Relaxed structures from a DFT study of a Si dangling bond (backed by two Si and one Ge, a centre of the Pb family) near the interface of SiO2 on Si0.5Ge0.5(001) strained to Si

They can include metastable forms and reference structures, such as a clean host or a free molecule. Learned potentials proposed many of the starting structures, and made any amorphous part.

A reaction's end (Ge44H7O69Si89, charge +1), relaxed in r2SCAN:
209
Lattice="10.8886 0 0 0 10.8886 0 0.5626 0.159 30.5215" pbc="T T T"
O 2.867 8.165 0.127
O 8.383 2.674 0.242
Si 4.394 4.153 0.615
Si 1.693 7.091 0.57
Si 3.938 9.328 0.61
Si 1.317 1.242 0.691
Si 7.286 1.549 0.746
Si 7.501 7.352 0.742
Si 9.138 9.107 0.728
Si 9.452 3.79 0.823
Si 2.801 5.402 1.856
Ge 0.14 8.238 1.946
Ge 5.624 8.235 1.926
Ge 5.722 2.805 2.03
Si 8.315 5.501 1.979
Si 2.814 10.884 1.988
Si 8.284 10.826 2.101
Ge 0.113 2.643 2.16
Ge 4.223 1.394 3.34
Ge 4.209 6.771 3.287
Si 1.538 4.09 3.38
Ge 9.717 6.797 3.409
Si 1.493 9.557 3.411
Ge 9.628 1.271 3.538
Si 7.024 4.164 3.453
Si 6.884 9.559 3.465
Si 2.882 8.181 4.726
Si 2.895 2.772 4.773
Si 8.327 2.77 4.837
Ge 0.176 5.403 4.834
Ge 5.562 5.441 4.813
Si 8.313 8.198 4.777
Ge 0.151 10.814 4.912
Ge 5.537 10.904 4.852
Ge 1.557 1.386 6.204
Ge 6.97 1.399 6.227
Si 4.202 4.092 6.217
Si 9.671 4.073 6.237
Ge 1.573 6.821 6.195
Ge 6.981 6.829 6.202
Si 4.163 9.516 6.198
Si 9.618 9.492 6.254
Ge 0.169 2.748 7.646
Ge 5.593 2.78 7.638
Si 2.875 5.429 7.627
Si 8.308 5.415 7.601
Ge 0.156 8.176 7.625
Ge 5.585 8.219 7.614
Si 2.85 10.859 7.61
Si 8.297 10.874 7.628
Ge 4.193 1.364 8.995
Ge 9.645 1.358 9.046
Si 1.554 4.085 9.034
Si 6.994 4.101 9.037
Ge 4.212 6.817 9.038
Ge 9.657 6.771 9.012
Si 1.521 9.533 9.026
Si 6.957 9.554 9.033
Si 2.897 2.749 10.43
Ge 11.039 5.387 10.437
Si 2.862 8.214 10.437
Si 8.308 8.178 10.381
Ge 5.568 10.902 10.433
Si 8.319 2.767 10.455
Ge 5.61 5.424 10.452
Ge 11.037 10.851 10.458
Ge 1.568 1.367 11.837
Si 4.238 4.072 11.845
Ge 1.55 6.778 11.824
Ge 7.018 6.814 11.848
Si 9.617 9.482 11.796
Si 4.179 9.583 11.831
Ge 6.936 1.412 11.856
Si 9.673 4.076 11.87
Si 2.915 5.407 13.234
Ge 10.967 8.111 13.196
Ge 5.593 8.258 13.184
Si 8.258 10.823 13.153
Ge 11.082 2.739 13.258
Si 8.349 5.424 13.284
Si 2.876 10.893 13.308
Ge 5.58 2.799 13.356
Ge 9.635 1.256 14.506
Si 1.465 9.451 14.527
Si 1.602 4.083 14.648
Ge 4.298 6.832 14.588
Si 6.949 9.542 14.624
Si 7.031 4.148 14.736
Ge 4.172 1.412 14.795
Ge 9.652 6.782 14.757
Si 2.789 8.144 15.948
Si 10.96 10.713 15.868
Si 8.394 2.664 15.965
Ge 11.137 5.384 16.1
Ge 5.821 5.711 16.119
Si 8.271 8.254 16.078
Si 3.037 3.001 16.218
Ge 5.653 10.921 16.153
O 1.136 0.827 16.612
Si 4.155 9.464 17.196
Si 10.108 3.59 17.25
Si 7.345 1.18 17.434
Si 4.243 4.605 17.365
Si 1.833 6.574 17.417
Si 9.452 9.758 17.369
Si 0.837 1.971 17.729
O 2.325 2.639 17.706
Ge 6.955 7.184 17.757
O 3.079 5.636 17.921
O 8.431 10.936 17.918
O 5.032 3.974 18.637
H 9.688 3.974 18.612
O 6.826 2.016 18.73
O 1.125 7.211 18.733
O 10.015 8.965 18.687
Si 5.357 8.583 18.93
O 11.237 1.197 19.059
Si 6.338 3.411 19.397
O 7.561 4.489 19.412
O 9.602 6.43 19.462
Si 10.649 7.684 19.46
Si 8.028 6.033 19.673
O 5.941 9.884 19.739
H 2.682 9.31 19.821
O 4.774 7.546 20.05
H 2.677 9.957 20.189
Si 10.924 1.269 20.646
O 5.866 3.117 20.894
O 11.047 8.169 20.946
O 9.33 1.213 20.986
O 0.675 2.65 21.149
O 7.755 6.341 21.248
Si 5.644 10.442 21.247
O 4.638 0.813 21.294
O 0.69 10.822 21.301
O 3.267 3.007 21.5
Si 4.717 2.37 21.749
Si 4.577 7.69 21.668
O 7.04 10.945 21.848
O 1.599 5.005 21.892
Si 10.925 9.466 21.913
O 3.051 7.298 22.007
Si 8.599 0.29 22.118
Si 1.789 3.386 22.055
O 4.961 9.218 22.066
O 9.34 9.738 22.134
O 5.535 6.684 22.477
Si 7.03 6.119 22.694
Si 2.34 6.097 22.83
O 7.005 4.558 23.137
O 5.21 2.55 23.28
O 0.776 9.179 23.306
O 8.757 1 23.55
O 1.523 2.852 23.552
O 3.485 5.261 23.61
O 1.353 6.709 23.943
O 7.721 6.976 23.877
Si 6.217 3.516 24.112
H 1.978 3.248 24.303
Si 0.672 8.072 24.477
O 10.029 7.745 24.778
Si 8.105 1.222 25.006
O 7.214 2.573 24.961
O 5.359 4.394 25.166
Si 3.929 5.134 25.151
Si 8.591 7.221 25.222
O 7.207 10.807 25.406
O 2.762 4.207 25.799
O 4.037 6.59 25.828
O 1.372 8.623 25.804
O 9.332 1.444 26.032
O 8.723 5.812 26.024
O 7.962 8.369 26.183
O 5.445 8.844 26.189
Si 6.89 9.565 26.409
H 2.832 10.618 26.356
O 0.778 2.687 26.654
Si 4.557 7.681 26.909
Si 2.162 9.454 26.944
Si 10.176 2.242 27.148
Si 2.054 3.569 27.105
O 9.383 3.619 27.497
Si 8.987 5.196 27.499
O 3.275 8.426 27.564
O 3.144 2.628 27.834
O 5.303 4.18 27.914
O 6.925 10.188 27.911
O 5.438 6.861 28.006
O 1.647 4.787 28.075
O 1.116 9.969 28.071
O 5.411 1.478 28.242
O 10.204 6.048 28.184
O 7.625 5.364 28.348
O 10.371 1.2 28.381
Si 4.593 2.843 28.511
Si 6.038 5.472 28.59
Si 6.176 0.249 28.983
Si 0.603 5.546 29.04
Si 11.029 10.773 29.076
O 9.913 9.75 29.674
O 1.422 6.739 29.765
H 7.761 7.282 29.834
O 5.108 10.235 29.808
O 7.266 0.923 29.963
O 4.439 3.142 30.1
O 10.933 4.484 30.113
H 2.444 2.284 30.194
O 5.755 5.408 30.195
O 0.94 0.328 30.408

A reaction's end (Ge44H7O69Si89, charge +1), relaxed in HSE06:
209
Lattice="10.8886 0 0 0 10.8886 0 0.5626 0.159 30.5215" pbc="T T T"
O 2.875 8.143 0.158
O 8.379 2.664 0.275
Si 4.399 4.149 0.631
Si 1.702 7.072 0.597
Si 3.94 9.306 0.643
Si 1.325 1.21 0.708
Si 9.145 9.096 0.749
Si 7.285 1.536 0.769
Si 7.513 7.337 0.774
Si 9.451 3.774 0.852
Si 2.811 5.392 1.879
Ge 5.632 8.216 1.949
Ge 5.718 2.791 2.047
Si 8.317 5.485 2.009
Ge 0.143 8.222 1.965
Si 2.807 10.853 2.015
Si 8.283 10.811 2.117
Ge 0.122 2.62 2.171
Ge 4.215 6.757 3.311
Ge 4.218 1.375 3.352
Si 1.546 4.072 3.393
Ge 9.72 6.783 3.429
Si 1.492 9.535 3.439
Si 7.022 4.149 3.473
Si 6.888 9.543 3.483
Ge 9.63 1.255 3.553
Si 2.885 8.164 4.742
Si 2.897 2.753 4.783
Si 8.329 2.756 4.845
Ge 0.18 5.384 4.844
Ge 5.562 5.424 4.831
Si 8.315 8.184 4.789
Ge 0.148 10.798 4.928
Ge 5.535 10.889 4.861
Ge 1.557 1.373 6.218
Ge 6.972 1.382 6.233
Si 4.2 4.07 6.229
Si 9.669 4.06 6.247
Ge 1.578 6.802 6.207
Ge 6.985 6.814 6.216
Si 4.162 9.502 6.209
Si 9.616 9.474 6.268
Ge 5.599 2.764 7.641
Si 2.876 5.405 7.628
Si 8.312 5.399 7.61
Ge 0.157 8.156 7.628
Ge 5.586 8.208 7.619
Si 2.847 10.84 7.616
Si 8.295 10.856 7.63
Ge 0.168 2.739 7.651
Ge 4.191 1.349 8.994
Ge 9.643 1.341 9.044
Si 1.549 4.08 9.043
Si 6.998 4.084 9.044
Ge 4.216 6.792 9.033
Ge 9.658 6.758 9.024
Si 1.521 9.513 9.03
Si 6.961 9.539 9.038
Si 2.895 2.739 10.414
Ge 5.62 5.416 10.448
Si 2.857 8.176 10.421
Si 8.31 8.165 10.381
Ge 11.028 10.829 10.448
Ge 5.561 10.884 10.426
Si 8.328 2.756 10.453
Ge 11.043 5.383 10.453
Ge 1.56 1.36 11.812
Ge 6.943 1.385 11.846
Si 4.207 4.085 11.825
Si 4.192 9.525 11.805
Si 9.607 9.478 11.799
Si 9.673 4.064 11.879
Ge 1.547 6.781 11.854
Ge 7.022 6.805 11.852
Ge 11.072 2.705 13.248
Ge 10.965 8.134 13.212
Ge 5.597 8.224 13.187
Si 2.825 10.813 13.226
Si 8.241 10.793 13.164
Ge 5.611 2.866 13.303
Si 2.928 5.412 13.253
Si 8.36 5.422 13.279
Ge 4.431 1.145 14.528
Ge 9.617 1.239 14.5
Si 1.588 4.068 14.625
Ge 4.275 6.847 14.629
Si 1.459 9.458 14.58
Si 6.966 9.488 14.647
Si 7.025 4.173 14.738
Ge 9.665 6.781 14.76
H 3.58 1.89 15.908
Si 8.364 2.665 15.917
Si 10.967 10.767 15.895
Si 2.814 8.176 15.96
Ge 11.154 5.389 16.084
Ge 5.837 5.734 16.132
Si 8.299 8.227 16.1
Ge 5.688 10.811 16.183
Si 2.868 3.184 16.409
O 1.076 0.971 16.614
Si 10.01 3.653 17.214
Si 7.334 1.197 17.399
Si 4.266 4.689 17.446
Si 1.834 6.62 17.407
Si 3.99 9.6 17.356
Si 9.453 9.777 17.377
Si 0.684 2.047 17.77
O 2.124 2.818 17.837
Ge 6.965 7.197 17.808
O 8.419 10.957 17.89
O 3.104 5.735 17.951
H 3.093 10.607 17.986
H 9.547 4.097 18.534
O 6.797 2.055 18.67
O 5.034 4.036 18.707
O 1.088 7.25 18.697
O 9.977 8.977 18.703
Si 5.343 8.573 18.92
O 11.117 1.214 19.064
Si 6.344 3.416 19.422
O 7.564 4.486 19.468
O 9.604 6.436 19.493
Si 10.632 7.699 19.463
Si 8.031 6.036 19.703
O 5.92 9.875 19.745
O 4.764 7.543 20.053
Si 10.905 1.262 20.668
O 5.88 3.058 20.901
O 11.06 8.175 20.939
O 9.326 1.219 21.055
O 0.695 2.63 21.147
O 4.635 0.785 21.323
O 7.766 6.339 21.279
Si 5.638 10.416 21.257
O 0.7 10.807 21.264
O 3.28 2.994 21.51
Si 4.574 7.672 21.667
Si 4.72 2.341 21.765
O 1.603 4.982 21.909
Si 10.939 9.466 21.907
O 7.042 10.9 21.855
O 3.05 7.273 22.005
Si 1.8 3.365 22.062
O 4.945 9.198 22.072
O 9.357 9.73 22.14
Si 8.591 0.265 22.153
O 5.539 6.678 22.479
Si 7.029 6.116 22.716
Si 2.332 6.088 22.838
O 6.988 4.555 23.158
O 5.211 2.535 23.29
O 0.787 9.185 23.301
O 8.73 0.952 23.592
O 1.533 2.821 23.552
O 3.47 5.265 23.635
O 1.332 6.713 23.928
O 7.718 6.964 23.903
Si 6.205 3.506 24.126
H 1.961 3.228 24.31
Si 0.667 8.079 24.47
O 10.023 7.768 24.774
Si 8.085 1.213 25.041
O 7.205 2.568 24.97
O 5.333 4.367 25.179
Si 3.914 5.122 25.171
Si 8.596 7.231 25.236
O 7.179 10.814 25.46
O 2.741 4.203 25.817
O 1.374 8.623 25.793
O 4.038 6.571 25.852
O 8.754 5.831 26.046
O 9.316 1.449 26.054
O 7.961 8.377 26.192
O 5.442 8.823 26.223
Si 6.879 9.556 26.444
H 2.829 10.61 26.37
O 0.775 2.671 26.678
Si 4.547 7.663 26.933
Si 2.152 9.444 26.946
Si 2.046 3.558 27.124
Si 10.169 2.237 27.166
O 9.388 3.622 27.509
Si 8.996 5.199 27.516
O 3.259 8.411 27.567
O 3.148 2.629 27.846
O 5.323 4.159 27.935
O 6.907 10.168 27.948
O 5.417 6.84 28.032
O 1.634 4.765 28.1
O 1.097 9.955 28.063
O 10.207 6.039 28.219
O 5.398 1.463 28.282
O 7.625 5.371 28.346
O 10.363 1.185 28.39
Si 4.592 2.837 28.533
Si 6.041 5.459 28.606
Si 6.167 0.238 29.018
Si 0.603 5.53 29.071
Si 11.026 10.759 29.081
O 9.918 9.74 29.697
O 1.435 6.709 29.797
H 7.777 7.253 29.87
O 5.108 10.228 29.852
O 7.26 0.915 29.988
O 4.424 3.154 30.114
O 10.926 4.477 30.145
H 2.49 2.244 30.23
O 5.771 5.392 30.211
O 0.953 0.316 30.4

A reaction's end (Ge44H7O69Si89, charge +1), relaxed in HSE06:
209
Lattice="10.8886 0 0 0 10.8886 0 0.5626 0.159 30.5215" pbc="T T T"
O 2.874 8.155 0.148
O 8.378 2.673 0.268
Si 4.4 4.159 0.626
Si 1.701 7.082 0.589
Si 3.94 9.317 0.632
Si 1.323 1.225 0.703
Si 9.146 9.107 0.746
Si 7.285 1.545 0.764
Si 9.448 3.785 0.847
Si 7.513 7.348 0.77
Si 2.811 5.403 1.872
Ge 5.63 8.228 1.943
Ge 5.718 2.8 2.043
Si 8.315 5.495 2.005
Ge 0.143 8.23 1.961
Si 2.807 10.865 2.007
Si 8.283 10.822 2.113
Ge 0.12 2.633 2.167
Ge 4.217 1.386 3.35
Ge 4.213 6.768 3.305
Si 1.545 4.084 3.388
Ge 9.719 6.793 3.426
Si 1.493 9.545 3.433
Ge 9.63 1.266 3.549
Si 7.021 4.158 3.469
Si 6.887 9.554 3.478
Si 2.884 8.174 4.739
Si 2.895 2.767 4.781
Si 8.328 2.765 4.843
Ge 0.18 5.394 4.841
Ge 5.56 5.434 4.826
Si 8.314 8.195 4.785
Ge 0.149 10.807 4.922
Ge 5.535 10.899 4.858
Ge 1.558 1.381 6.212
Ge 6.971 1.393 6.232
Si 4.199 4.085 6.228
Si 9.67 4.067 6.244
Ge 1.577 6.813 6.205
Ge 6.983 6.824 6.21
Si 4.162 9.511 6.207
Si 9.614 9.486 6.264
Ge 0.167 2.743 7.649
Ge 5.594 2.775 7.639
Si 2.875 5.42 7.632
Si 8.309 5.408 7.603
Ge 0.156 8.169 7.625
Ge 5.585 8.215 7.617
Si 2.85 10.852 7.613
Si 8.295 10.867 7.631
Ge 4.192 1.359 8.997
Ge 9.641 1.352 9.049
Si 1.554 4.079 9.038
Si 6.995 4.096 9.039
Ge 4.211 6.811 9.042
Ge 9.656 6.766 9.014
Si 1.52 9.527 9.026
Si 6.958 9.549 9.037
Si 2.896 2.744 10.425
Ge 5.61 5.417 10.449
Ge 11.038 5.382 10.435
Si 2.859 8.21 10.431
Si 8.307 8.172 10.376
Ge 5.568 10.897 10.43
Si 8.316 2.763 10.453
Ge 11.035 10.843 10.452
Ge 1.565 1.362 11.829
Si 4.234 4.067 11.841
Ge 1.548 6.776 11.823
Ge 7.017 6.809 11.844
Si 9.612 9.477 11.79
Si 4.173 9.579 11.822
Ge 6.933 1.408 11.858
Si 9.668 4.072 11.867
Si 8.261 10.818 13.146
Ge 11.079 2.735 13.244
Si 2.911 5.399 13.224
Ge 10.961 8.108 13.19
Ge 5.587 8.255 13.165
Si 8.345 5.417 13.274
Si 2.873 10.887 13.291
Ge 5.573 2.794 13.352
Ge 9.64 1.251 14.501
Si 1.458 9.459 14.516
Si 1.599 4.075 14.635
Ge 4.3 6.824 14.576
Si 6.946 9.532 14.609
Si 7.027 4.144 14.726
Ge 9.644 6.778 14.748
Ge 4.153 1.406 14.787
Si 8.389 2.659 15.944
Si 2.756 8.117 15.921
Si 10.958 10.71 15.868
Ge 11.129 5.373 16.076
Ge 5.818 5.703 16.108
Si 8.26 8.245 16.062
Ge 5.666 10.932 16.125
Si 3.022 2.996 16.207
O 1.13 0.796 16.648
Si 4.243 9.358 17.113
Si 10.1 3.581 17.226
Si 4.233 4.596 17.349
Si 9.439 9.747 17.347
Si 7.353 1.182 17.423
Si 1.818 6.55 17.406
Si 0.826 1.971 17.727
O 2.31 2.64 17.691
Ge 6.954 7.173 17.751
O 3.074 5.63 17.904
O 8.429 10.93 17.899
O 5.031 3.967 18.614
H 9.672 3.982 18.579
O 6.825 2.02 18.711
O 1.108 7.199 18.712
O 10.001 8.944 18.655
Si 5.36 8.565 18.942
O 11.223 1.241 19.076
Si 6.33 3.407 19.383
O 7.551 4.486 19.407
Si 10.639 7.678 19.443
O 9.592 6.427 19.466
H 2.672 9.558 19.488
Si 8.024 6.024 19.678
O 5.9 9.889 19.728
H 2.657 10.17 19.916
O 4.764 7.545 20.06
Si 10.918 1.282 20.662
O 5.849 3.113 20.874
O 11.047 8.182 20.916
O 9.328 1.222 21.007
O 0.668 2.652 21.186
Si 5.63 10.444 21.242
O 4.632 0.816 21.294
O 7.749 6.327 21.25
O 0.688 10.824 21.284
O 3.258 3.005 21.51
Si 4.71 2.372 21.745
Si 4.574 7.693 21.679
O 7.038 10.927 21.821
O 1.598 5.002 21.922
Si 10.922 9.469 21.892
O 3.054 7.29 22.014
Si 8.591 0.281 22.117
Si 1.788 3.385 22.082
O 4.942 9.226 22.06
O 9.338 9.736 22.112
O 5.551 6.711 22.487
Si 7.037 6.124 22.704
Si 2.338 6.102 22.849
O 6.987 4.567 23.148
O 5.214 2.549 23.268
O 0.767 9.18 23.284
O 8.731 0.967 23.557
O 1.538 2.846 23.575
O 3.482 5.276 23.632
O 1.348 6.727 23.946
O 7.75 6.971 23.877
Si 6.207 3.512 24.114
H 1.972 3.255 24.33
Si 0.673 8.094 24.473
O 10.037 7.772 24.799
O 7.209 2.569 24.949
Si 8.096 1.219 25.014
O 5.338 4.367 25.173
Si 3.923 5.13 25.17
Si 8.602 7.233 25.23
O 7.196 10.816 25.437
O 2.745 4.218 25.815
O 4.054 6.58 25.845
O 1.394 8.667 25.775
O 9.332 1.459 26.02
O 8.743 5.83 26.035
O 7.955 8.379 26.178
O 5.443 8.839 26.214
Si 6.883 9.567 26.43
H 2.852 10.636 26.398
O 0.78 2.682 26.671
Si 4.555 7.675 26.928
Si 2.165 9.463 26.949
Si 10.173 2.242 27.148
Si 2.051 3.567 27.122
O 9.385 3.622 27.492
Si 8.996 5.2 27.506
O 3.263 8.416 27.561
O 3.155 2.636 27.837
O 5.324 4.173 27.928
O 6.913 10.185 27.931
O 5.429 6.853 28.025
O 1.641 4.771 28.101
O 1.1 9.959 28.063
O 10.213 6.041 28.198
O 5.405 1.476 28.274
O 7.63 5.375 28.343
O 10.357 1.185 28.367
Si 4.598 2.848 28.527
Si 6.046 5.47 28.602
Si 6.172 0.248 29.009
Si 0.603 5.538 29.064
Si 11.024 10.768 29.074
O 9.919 9.749 29.692
O 1.431 6.721 29.789
O 5.112 10.234 29.838
H 7.78 7.266 29.864
O 7.263 0.921 29.983
O 4.428 3.164 30.107
O 10.918 4.489 30.136
H 2.492 2.261 30.229
O 5.773 5.402 30.205
O 0.948 0.338 30.389
